Relaxed structures from a DFT study of interstitial C near the interface of SiO2 on 4H-SiC(1-100)

They can include metastable forms and reference structures, such as a clean host or a free molecule. Learned potentials proposed many of the starting structures, and made any amorphous part.

A periodic cell (C81H4O69Si112, charge -1, net moment 1 μB), relaxed in r2SCAN:
266
Lattice="12.3112 0 0 0 10.0772 0 -0.1149 0.7693 25.09" pbc="T T T"
C 4.612 7.186 0.149
Si 7.627 5.164 0.18
Si 4.535 5.272 0.165
C 7.766 7.067 0.204
C 1.498 7.179 0.233
H 3.043 10.021 0.164
Si 10.756 5.137 0.34
Si 1.485 5.289 0.309
C 10.749 7.029 0.365
C 6.081 4.569 1.042
Si 12.303 2.645 1.149
Si 6.103 2.685 1.126
Si 3.034 2.775 1.113
C 9.159 4.534 1.115
Si 3.063 7.756 1.127
Si 6.169 7.766 1.052
C 6.174 9.649 1.15
Si 9.192 2.689 1.214
C -0.004 4.53 1.165
C 3.041 4.67 1.175
Si 9.221 7.751 1.195
Si 12.288 7.754 1.178
C 3.051 9.623 1.188
C 9.2 9.646 1.169
C 12.242 9.632 1.183
Si 1.507 0.186 2.034
Si 4.6 0.196 2.015
C 1.536 2.079 2.017
C 4.558 2.094 1.99
Si 7.672 0.181 2.081
Si 10.731 0.178 2.088
C 7.639 2.078 2.051
C 10.751 2.073 2.057
C 6.155 7.107 2.845
Si 3.052 5.24 2.942
Si 6.116 5.208 2.869
Si 9.188 5.202 2.908
Si 12.29 5.192 2.942
C 3.061 7.128 2.91
C 9.216 7.098 2.94
C 12.293 7.092 2.933
Si 1.522 2.695 3.806
Si 4.577 2.699 3.788
Si 7.656 2.694 3.815
Si 10.751 2.692 3.823
C 1.518 4.585 3.83
C 4.592 4.589 3.795
C 7.651 4.583 3.788
C 10.735 4.579 3.805
Si 1.52 7.736 3.819
Si 4.61 7.742 3.778
Si 7.671 7.724 3.806
Si 10.756 7.721 3.832
C 1.508 9.624 3.808
C 4.602 9.63 3.792
C 7.674 9.613 3.833
C 10.745 9.61 3.841
Si -0.021 0.171 4.716
Si 3.054 0.173 4.692
Si 6.129 0.175 4.7
Si 9.21 0.169 4.723
C -0.018 2.069 4.693
C 3.051 2.069 4.685
C 6.117 2.069 4.674
C 9.204 2.066 4.689
Si 1.51 5.212 5.612
Si 4.593 5.213 5.578
Si 7.664 5.212 5.579
Si 10.744 5.209 5.593
C 1.517 7.106 5.595
C 4.603 7.11 5.559
C 7.673 7.104 5.578
C 10.754 7.101 5.599
Si 6.124 2.688 6.45
Si -0.022 2.688 6.475
Si 3.048 2.689 6.465
Si 9.213 2.688 6.464
C 3.057 4.581 6.482
C 6.126 4.577 6.453
C 9.209 4.578 6.469
C 12.274 4.579 6.491
Si -0.023 7.725 6.5
Si 3.063 7.728 6.476
Si 6.137 7.731 6.466
Si 9.215 7.726 6.484
C -0.02 9.613 6.485
C 3.052 9.616 6.465
C 6.134 9.618 6.466
C 9.219 9.613 6.485
C 4.59 2.064 7.317
C 7.67 2.062 7.319
C 10.75 2.066 7.345
Si 4.59 10.247 7.349
C 1.512 2.064 7.351
Si 1.516 10.247 7.378
Si 7.677 10.245 7.357
Si 10.759 10.244 7.383
Si 6.126 5.206 8.23
C 6.146 7.1 8.23
Si 3.054 5.205 8.276
Si 9.214 5.208 8.26
Si 12.268 5.203 8.289
C -0.028 7.096 8.279
C 3.065 7.101 8.253
C 9.218 7.099 8.255
Si 1.505 2.669 9.144
Si 4.581 2.688 9.087
Si 7.678 2.682 9.089
Si 10.758 2.686 9.132
C 1.496 4.566 9.145
C 4.61 4.578 9.147
C 7.664 4.573 9.091
Si 4.619 7.721 9.133
Si 7.68 7.726 9.137
C 4.595 9.606 9.108
C 7.685 9.61 9.123
C 10.723 4.58 9.209
Si 1.523 7.727 9.154
Si 10.742 7.717 9.183
C 1.514 9.613 9.154
C 10.768 9.602 9.154
C 6.126 2.059 9.912
C 9.216 2.041 9.951
C -0.044 2.072 10.027
C 3.071 2.051 9.964
Si 3.065 10.235 10.03
Si 6.133 10.249 9.974
Si 9.232 10.236 10.022
Si -0.018 10.251 10.082
Si 7.649 5.211 10.848
Si 1.492 5.202 10.923
C 1.531 7.1 10.92
C 4.656 7.09 10.91
C 7.684 7.104 10.915
Si 4.632 5.198 10.957
C 10.726 7.097 10.992
Si 10.723 5.208 11.051
Si 9.235 2.632 11.729
Si 6.124 2.659 11.667
C 3.044 4.561 11.74
C 6.136 9.635 11.725
Si 3.002 2.661 11.756
C 9.094 4.497 11.8
C 6.2 4.556 11.839
Si -0.01 7.722 11.816
Si 3.112 7.688 11.78
Si 6.165 7.78 11.794
C 3.09 9.556 11.804
C 9.247 9.618 11.806
Si 0.013 2.674 11.864
C -0.034 4.592 11.925
Si 9.187 7.76 11.856
C -0.016 9.577 11.879
C 7.666 1.964 12.367
C 1.538 1.973 12.515
C 4.588 2.069 12.55
C 10.736 2.033 12.638
Si 4.614 10.26 12.646
Si 7.672 10.253 12.599
Si 1.568 10.266 12.672
Si 10.77 10.249 12.763
O 8.632 4.667 13.217
O 3.275 6.903 13.228
O 0.002 7.03 13.305
Si 3.039 5.295 13.427
O 6.354 7.501 13.426
O 8.944 7.458 13.484
H 10.671 2.45 13.65
Si 7.013 4.521 13.581
Si 0.127 5.424 13.629
Si 4.791 2.926 14.13
O 7.639 9.677 14.132
H 4.672 9.813 14.055
O 4.182 4.469 14.24
O 1.628 5.153 14.207
O 1.709 9.681 14.199
O 6.419 3.13 14.271
Si 7.643 8.047 14.312
O 10.799 9.833 14.362
C 0.686 2.732 14.562
O 11.39 5.165 14.842
O 6.805 5.442 14.898
O 1.308 2.22 15.372
O 4.14 2.154 15.381
O 2.76 7.761 15.745
Si 1.724 9.017 15.651
O 7.641 7.855 15.928
Si 11.165 9.46 15.898
O 0.199 8.554 15.983
Si 11.284 4.743 16.393
Si 6.11 5.279 16.363
O 10.944 3.165 16.545
O 5.07 6.513 16.466
O 9.936 8.732 16.631
O 11.489 0.68 16.8
Si 4.106 2.916 16.816
O 5.387 3.893 16.815
Si 3.96 7.603 16.824
O 2.226 10.1 16.77
O 2.852 3.901 17.055
O 10.048 5.525 17.071
O 4.597 9.106 17.072
O 0.383 4.984 17.196
Si 8.48 8.398 17.236
O 7.335 5.273 17.385
Si 11.626 2.079 17.53
Si 3.551 10.218 17.698
O 4.109 1.658 17.85
O 0.828 2.5 17.932
Si 1.476 3.983 17.879
Si 8.754 5.583 18.039
O 7.75 9.689 17.963
O 3.239 7.186 18.222
O 8.627 7.196 18.356
O 10.89 2.12 18.966
O 8.913 4.418 19.185
O 3.206 9.681 19.197
O 1.848 4.435 19.387
Si 8.006 10.242 19.498
Si 3.326 8.097 19.556
O 9.572 9.81 19.627
O 7.886 1.825 19.789
O 4.801 7.83 20.156
Si 8.556 3.286 20.328
O 11.682 8.197 20.351
Si 11.24 2.193 20.546
O 2.071 7.686 20.468
O 7.002 9.358 20.479
Si 10.656 9.408 20.75
Si 1.201 4.379 20.863
O 0.177 3.129 20.959
O 11.512 0.678 21.071
O 0.39 5.778 21.066
Si 0.606 7.386 21.066
Si 6.106 8.101 21.062
O 9.883 2.835 21.153
O 6.931 6.706 21.218
O 7.745 4.204 21.432
O 2.421 4.144 21.94
O 9.661 8.996 21.949
Si 7.784 5.672 22.149
O 9.232 6.438 22.337
O 5.503 8.345 22.538
O 0.609 7.916 22.579
Si 9.371 7.9 23.064
O 2.941 8.959 23.109
Si 2.74 4.506 23.483
Si 1.412 8.795 23.647
Si 4.477 8.927 23.616
O 4.093 5.416 23.742
O 7.297 5.489 23.7
O 0.784 10.313 23.683
O 4.961 10.496 23.735
O 7.649 0.894 23.849
O 10.5 0.865 23.883
O 1.457 5.423 23.897
O 7.998 8.245 23.903
H 10.7 5.494 24.018
O 10.652 8.125 24.038
Si 6.174 1.112 24.548
Si 11.988 1.036 24.559
Si 9.074 1.198 24.592
O 2.859 3.256 24.553
O 5.964 2.723 24.733
O -0.088 2.655 24.754
O 9.084 2.821 24.8

A periodic cell (C81H4O69Si112, charge -4), relaxed in r2SCAN:
266
Lattice="12.3112 0 0 0 10.0772 0 -0.1149 0.7693 25.09" pbc="T T T"
Si 4.484 5.285 0.205
Si 7.559 5.263 0.175
C 1.415 7.183 0.218
C 4.535 7.181 0.22
H 2.99 10.014 0.181
Si 10.662 5.155 0.307
Si 1.416 5.294 0.302
C 10.592 7.045 0.284
C 7.589 7.04 0.394
Si 6.041 2.693 1.131
Si 12.225 2.659 1.149
Si 2.97 2.784 1.121
C 9.095 4.545 1.116
C 6.014 4.564 1.05
Si 6.118 7.727 1.124
Si 9.052 7.718 1.149
Si 2.988 7.755 1.137
Si 12.166 7.756 1.112
Si 9.12 2.707 1.209
C 12.228 4.549 1.155
C 2.965 4.674 1.189
C 2.98 9.626 1.209
C 6.103 9.638 1.202
C 9.131 9.641 1.193
C 12.165 9.638 1.182
Si 1.431 0.19 2.033
Si 4.536 0.194 2.035
C 1.462 2.088 2.019
C 4.489 2.096 2.005
Si 7.607 0.183 2.096
Si 10.652 0.178 2.093
C 7.576 2.085 2.066
C 10.682 2.079 2.065
Si 6.049 5.227 2.871
Si 9.117 5.227 2.893
Si 12.211 5.204 2.93
C 2.976 7.136 2.931
C 6.036 7.119 2.943
C 12.202 7.104 2.901
Si 2.98 5.249 2.951
C 9.15 7.117 2.961
Si 1.451 2.705 3.806
Si 4.51 2.708 3.795
Si 7.593 2.708 3.82
Si 10.682 2.704 3.824
C 1.441 4.596 3.836
C 4.52 4.595 3.81
C 7.587 4.594 3.798
C 10.667 4.59 3.812
Si 1.432 7.742 3.807
Si 4.522 7.747 3.822
Si 7.597 7.724 3.82
Si 10.675 7.728 3.828
C 1.434 9.633 3.816
C 4.525 9.639 3.822
C 7.61 9.62 3.858
C 10.68 9.62 3.855
Si 2.982 0.181 4.702
Si 6.065 0.182 4.713
Si 9.146 0.176 4.735
Si 12.22 0.181 4.721
C 2.979 2.078 4.695
C 6.052 2.078 4.688
C 9.143 2.076 4.707
C 12.226 2.079 4.7
Si 1.444 5.221 5.614
Si 4.529 5.222 5.589
Si 7.605 5.221 5.584
Si 10.681 5.22 5.593
C 1.446 7.116 5.599
C 4.525 7.118 5.604
C 7.613 7.113 5.605
C 10.696 7.111 5.61
Si 2.986 2.699 6.471
Si 6.069 2.697 6.46
Si 9.158 2.697 6.481
Si 12.228 2.699 6.476
C 2.99 4.59 6.494
C 6.066 4.586 6.467
C 9.152 4.587 6.482
C 12.212 4.589 6.502
Si 2.992 7.736 6.494
Si 6.076 7.737 6.486
Si 9.156 7.733 6.496
Si 12.224 7.734 6.505
C 2.988 9.626 6.481
C 6.077 9.626 6.486
C 9.164 9.623 6.506
C 12.231 9.623 6.496
C 4.528 2.073 7.325
C 7.615 2.072 7.336
C 1.446 2.074 7.359
C 10.707 2.077 7.367
Si 1.454 10.256 7.383
Si 4.535 10.255 7.363
Si 7.623 10.255 7.38
Si 10.704 10.255 7.401
Si 6.077 5.212 8.247
Si 3.002 5.214 8.287
Si 9.158 5.214 8.274
Si 12.211 5.214 8.296
C 3.006 7.11 8.275
C 6.094 7.108 8.252
C 9.167 7.109 8.27
C 12.23 7.107 8.286
Si 1.45 2.686 9.142
Si 4.547 2.695 9.097
Si 7.631 2.687 9.117
C 7.614 4.583 9.106
C 4.552 9.613 9.124
C 7.643 9.619 9.148
Si 10.714 2.695 9.161
C 1.442 4.578 9.156
C 4.554 4.586 9.16
C 10.676 4.589 9.222
Si 1.466 7.734 9.163
Si 4.573 7.727 9.155
Si 7.631 7.736 9.162
Si 10.69 7.727 9.192
C 1.463 9.621 9.159
C 10.723 9.615 9.176
C 3.006 2.057 9.943
C 6.074 2.067 9.928
C 9.189 2.056 9.961
Si 3.022 10.238 10.022
Si 6.097 10.266 10.009
C 12.248 2.083 10.082
Si 9.185 10.259 10.06
Si 12.253 10.258 10.095
Si 1.448 5.215 10.934
Si 7.595 5.209 10.88
C 1.476 7.111 10.931
C 4.615 7.099 10.932
C 7.641 7.114 10.933
Si 4.605 5.197 10.985
C 10.68 7.108 10.991
Si 10.653 5.208 11.063
Si 6.127 2.628 11.728
Si 3.015 2.68 11.697
Si 9.136 2.609 11.768
C 6.149 4.543 11.84
C 9.043 4.492 11.822
C 2.996 4.582 11.765
Si 3.066 7.706 11.774
Si 12.244 7.742 11.813
Si 6.134 7.792 11.834
C 3.045 9.573 11.792
C 6.105 9.643 11.757
C 9.22 9.635 11.84
Si -0.047 2.698 11.917
C 12.23 4.609 11.935
Si 9.146 7.78 11.866
C -0.032 9.602 11.899
C 7.633 2.01 12.476
C 4.53 2.063 12.517
C 1.553 2.029 12.65
Si 4.584 10.281 12.645
Si 7.639 10.341 12.649
C 10.698 2.047 12.678
Si 1.56 10.231 12.714
Si 10.74 10.262 12.793
O 8.572 4.686 13.212
O 3.191 6.966 13.237
O 12.196 7.073 13.312
Si 2.978 5.355 13.468
O 8.943 7.448 13.482
O 6.338 7.487 13.457
Si 6.943 4.358 13.608
Si 0.057 5.475 13.614
H 10.611 2.452 13.695
C 2.113 2.568 14.035
H 4.607 9.817 14.048
O 7.628 9.649 14.149
Si 4.381 2.941 14.152
O 1.541 5.244 14.194
O 1.798 9.7 14.243
O 6.074 3.172 14.31
O 4.101 4.613 14.339
Si 7.645 8.027 14.323
O 10.871 9.821 14.378
O 11.363 5.077 14.811
O 6.903 5.365 14.905
O 1.373 2.539 14.997
O 4.214 2.085 15.532
Si 1.863 9.035 15.719
O 2.889 7.773 15.863
O 7.724 7.82 15.935
Si 11.27 9.403 15.896
O 0.335 8.544 15.983
Si 11.35 4.659 16.371
Si 6.216 5.246 16.372
O 11.043 3.073 16.456
O 5.221 6.529 16.455
O 10.082 8.575 16.573
O 2.353 10.129 16.825
O 11.536 0.596 16.852
Si 4.239 2.906 16.907
O 5.501 3.898 16.928
Si 4.146 7.621 16.905
O 2.996 3.929 17.069
O 0.465 4.918 17.134
O 10.153 5.426 17.115
O 4.736 9.154 17.084
Si 8.617 8.341 17.214
O 7.459 5.259 17.383
Si 11.751 2.037 17.473
O 0.979 2.423 17.775
Si 1.582 3.927 17.801
Si 3.687 10.231 17.773
O 8 9.685 17.909
O 4.208 1.681 17.984
Si 8.854 5.546 18.078
O 3.578 7.194 18.36
O 8.77 7.166 18.358
O 11.072 2.215 18.928
O 1.916 4.35 19.328
O 8.999 4.422 19.254
O 3.385 9.658 19.259
Si 8.248 10.216 19.463
O 9.851 9.837 19.566
O 8.084 1.801 19.699
Si 3.756 8.117 19.705
O 0 8.411 19.978
Si 8.659 3.23 20.344
O 5.231 8.014 20.254
O 7.253 9.396 20.415
Si 11.379 2.226 20.519
Si 11.084 9.381 20.513
O 2.527 7.628 20.655
Si 1.3 4.438 20.809
O 0.586 5.893 20.918
O 11.757 0.719 20.988
O 0.24 3.231 20.983
Si 0.951 7.481 20.951
O 10.003 2.78 21.149
O 6.919 6.472 21.207
Si 6.579 8.117 21.367
O 7.786 4.011 21.484
O 10.415 8.489 21.623
O 2.481 4.193 21.927
Si 7.808 5.515 22.164
O 9.311 6.186 22.265
O 0.678 7.973 22.47
O 7.928 8.364 22.482
Si 9.399 7.792 22.642
O 5.487 8.231 22.631
O 2.935 9.006 23.186
Si 2.721 4.531 23.489
Si 1.395 8.812 23.633
O 7.326 5.412 23.728
Si 4.486 8.878 23.658
O 0.723 10.315 23.694
O 4.056 5.437 23.778
O 4.938 10.465 23.757
O 7.598 0.852 23.886
O 10.437 0.855 23.875
O 1.412 5.42 23.89
H 10.655 5.461 24.007
O 10.285 8.162 23.983
Si 11.918 1.038 24.558
Si 6.13 1.072 24.59
Si 9.016 1.173 24.615
O 2.811 3.271 24.558
O 5.91 2.689 24.76
O 12.153 2.66 24.757
O 9.03 2.801 24.813

A periodic cell (C81H4O69Si112, charge +1, net moment 1 μB), relaxed in r2SCAN:
266
Lattice="12.3112 0 0 0 10.0772 0 -0.1149 0.7693 25.09" pbc="T T T"
Si 7.628 5.171 0.182
Si 4.535 5.282 0.168
C 7.765 7.075 0.202
C 1.496 7.187 0.235
C 4.611 7.196 0.15
H 3.041 10.035 0.171
Si 10.756 5.148 0.344
Si 1.486 5.297 0.308
C 10.747 7.04 0.369
Si 6.167 7.778 1.048
Si 6.101 2.697 1.133
Si 3.033 2.787 1.121
C 9.159 4.546 1.125
C 6.08 4.581 1.051
Si 3.062 7.768 1.123
Si 9.19 2.702 1.221
Si 12.301 2.656 1.153
C -0.005 4.542 1.172
C 3.041 4.681 1.182
Si 9.219 7.764 1.193
Si 12.287 7.766 1.177
C 3.049 9.636 1.195
C 12.24 9.644 1.189
C 6.172 9.661 1.156
C 9.198 9.659 1.175
Si 1.504 0.2 2.035
Si 4.599 0.209 2.015
C 1.533 2.092 2.03
C 4.557 2.107 2.004
Si 7.67 0.195 2.082
Si 10.728 0.191 2.089
C 7.638 2.091 2.065
C 10.749 2.086 2.069
Si 6.115 5.223 2.868
Si 9.185 5.217 2.908
Si 12.288 5.206 2.942
Si 3.05 5.256 2.941
C 3.059 7.144 2.916
C 6.153 7.122 2.851
C 9.212 7.114 2.946
C 12.291 7.107 2.94
Si 1.517 2.712 3.81
Si 4.575 2.715 3.793
Si 7.654 2.711 3.822
Si 10.746 2.709 3.828
C 1.516 4.601 3.839
C 4.59 4.606 3.804
C 7.649 4.599 3.798
C 10.732 4.596 3.814
Si 7.668 7.741 3.804
Si 10.752 7.737 3.829
Si 1.518 7.753 3.816
Si 4.608 7.758 3.776
C 1.504 9.64 3.819
C 4.599 9.646 3.802
C 7.672 9.629 3.844
C 10.74 9.626 3.85
Si 3.052 0.19 4.691
Si 6.128 0.192 4.701
Si 9.207 0.186 4.726
Si 12.284 0.189 4.714
C 3.048 2.086 4.699
C 6.115 2.086 4.692
C 9.203 2.084 4.713
C 12.286 2.087 4.71
Si 1.508 5.232 5.608
Si 4.592 5.233 5.575
Si 7.661 5.231 5.577
Si 10.739 5.23 5.588
C 1.514 7.126 5.606
C 4.601 7.129 5.57
C 7.67 7.123 5.588
C 10.749 7.12 5.607
Si 3.044 2.711 6.465
Si 6.123 2.709 6.455
Si 9.208 2.711 6.48
Si 12.278 2.712 6.478
C 3.055 4.601 6.493
C 6.122 4.597 6.464
C 9.206 4.599 6.479
C 12.271 4.6 6.496
Si -0.029 7.747 6.494
Si 3.062 7.747 6.473
Si 9.21 7.748 6.483
Si 6.136 7.75 6.466
C -0.029 9.635 6.497
C 3.049 9.636 6.478
C 6.132 9.637 6.48
C 9.214 9.636 6.502
C 4.585 2.083 7.335
Si 4.59 10.264 7.348
C 1.501 2.084 7.363
C 7.665 2.084 7.351
C 10.748 2.091 7.39
Si 1.509 10.266 7.367
Si 7.673 10.267 7.365
Si 10.751 10.269 7.387
Si 6.126 5.23 8.226
C 6.146 7.122 8.245
Si 3.057 5.229 8.272
Si 9.208 5.234 8.253
Si 12.263 5.231 8.273
C -0.035 7.123 8.288
C 3.065 7.123 8.269
C 9.213 7.126 8.268
Si 1.489 2.705 9.124
Si 4.59 2.712 9.082
Si 7.666 2.713 9.111
C 7.658 4.599 9.098
Si 1.516 7.746 9.145
Si 4.624 7.737 9.137
Si 7.678 7.752 9.147
C 4.596 9.623 9.124
C 7.682 9.637 9.146
Si 10.74 2.719 9.166
C 1.493 4.592 9.15
C 4.61 4.599 9.167
C 10.727 4.609 9.207
Si 10.733 7.75 9.179
C 1.504 9.634 9.157
C 10.756 9.639 9.176
C 3.047 2.057 9.949
C 6.11 2.072 9.955
C 9.194 2.082 10.023
Si 3.062 10.235 10.002
Si 6.131 10.264 9.991
Si 9.217 10.275 10.046
C -0.025 2.097 10.09
Si -0.025 10.268 10.073
Si 7.655 5.242 10.84
Si 1.488 5.237 10.909
C 1.524 7.128 10.931
C 4.668 7.12 10.934
C 7.686 7.137 10.938
Si 4.66 5.227 10.969
Si 10.717 5.26 11.009
C 10.717 7.152 11
Si 3.054 2.715 11.644
Si 6.101 2.688 11.688
C 3.046 4.591 11.749
Si 9.207 2.689 11.79
C 9.125 4.564 11.779
Si 3.112 7.702 11.766
Si -0.024 7.751 11.814
Si 6.183 7.799 11.837
C 3.08 9.583 11.795
C 6.143 9.676 11.766
C 9.224 9.694 11.842
Si 12.239 2.751 11.87
C -0.043 4.637 11.92
C 6.215 4.555 11.859
Si 9.178 7.816 11.881
C -0.02 9.625 11.889
C 1.566 2.05 12.636
C 4.546 2.087 12.596
C 7.606 2.117 12.638
C 10.73 2.082 12.719
Si 1.567 10.168 12.686
Si 4.607 10.259 12.662
Si 7.655 10.325 12.68
Si 10.756 10.284 12.805
O 8.71 4.939 13.157
O 3.264 6.945 13.237
O -0.036 7.083 13.318
Si 3.001 5.356 13.434
Si 7.165 4.459 13.527
O 6.388 7.493 13.467
O 8.978 7.563 13.514
Si 0.081 5.483 13.617
H 10.675 2.49 13.738
O 7.29 2.837 13.883
C 1.852 2.412 14.002
H 4.626 9.824 14.073
Si 4.016 2.824 14.154
O 1.578 5.167 14.164
O 1.743 9.712 14.225
O 7.61 9.721 14.195
O 4.038 4.442 14.325
Si 7.661 8.09 14.35
O 10.834 9.831 14.375
O 11.4 5.067 14.813
O 6.628 5.105 14.871
O 1.255 2.456 15.025
O 4.3 2.089 15.521
Si 1.771 8.991 15.684
O 2.806 7.735 15.751
O 7.656 7.811 15.939
Si 11.194 9.418 15.913
O 0.244 8.521 15.962
Si 11.352 4.679 16.392
Si 6.137 5.173 16.412
O 11.016 3.101 16.496
O 5.097 6.415 16.471
O 9.958 8.68 16.608
O 2.305 10.113 16.738
O 11.541 0.623 16.809
Si 3.999 7.522 16.853
Si 4.225 2.841 16.983
O 5.497 3.806 17.007
O 2.951 3.818 17.096
O 0.483 4.922 17.126
O 10.163 5.481 17.112
O 4.632 9.023 17.11
O 7.474 5.26 17.252
Si 8.509 8.357 17.256
Si 11.686 2.034 17.515
Si 3.592 10.137 17.745
O 0.914 2.427 17.825
Si 1.538 3.921 17.871
O 4.191 1.556 17.961
Si 8.832 5.54 18.037
O 7.774 9.646 17.96
O 3.255 7.091 18.226
O 8.679 7.149 18.358
O 10.976 2.119 18.952
O 8.917 4.371 19.17
O 3.161 9.577 19.198
O 1.841 4.373 19.385
Si 8.024 10.209 19.503
Si 3.329 7.998 19.576
O 9.595 9.781 19.611
O 7.903 1.791 19.786
O 4.819 7.777 20.144
Si 8.571 3.25 20.334
O 11.692 8.152 20.346
Si 11.275 2.155 20.549
O 2.082 7.581 20.482
O 7.013 9.321 20.467
Si 10.673 9.37 20.744
Si 1.21 4.342 20.878
O 0.211 3.076 20.984
O 9.909 2.794 21.134
O 0.375 5.727 21.073
Si 0.601 7.334 21.08
Si 6.115 8.07 21.066
O 11.538 10.712 21.054
O 6.939 6.678 21.23
O 7.779 4.182 21.437
O 2.439 4.138 21.945
O 9.667 8.981 21.939
Si 7.8 5.65 22.16
O 9.241 6.428 22.35
O 5.494 8.342 22.528
O 0.61 7.9 22.579
Si 9.373 7.896 23.066
O 2.937 8.962 23.106
Si 2.748 4.507 23.49
Si 1.407 8.796 23.642
Si 4.474 8.931 23.609
O 7.307 5.474 23.709
O 0.775 10.311 23.683
O 4.964 10.498 23.735
O 4.099 5.419 23.75
O 7.647 0.904 23.853
O 10.497 0.875 23.885
O 1.462 5.423 23.901
O 7.997 8.248 23.901
H 10.7 5.496 24.025
O 10.651 8.134 24.043
Si 6.172 1.122 24.548
Si 11.986 1.043 24.559
Si 9.072 1.21 24.593
O 2.862 3.261 24.567
O 5.96 2.732 24.744
O -0.089 2.662 24.764
O 9.082 2.833 24.81
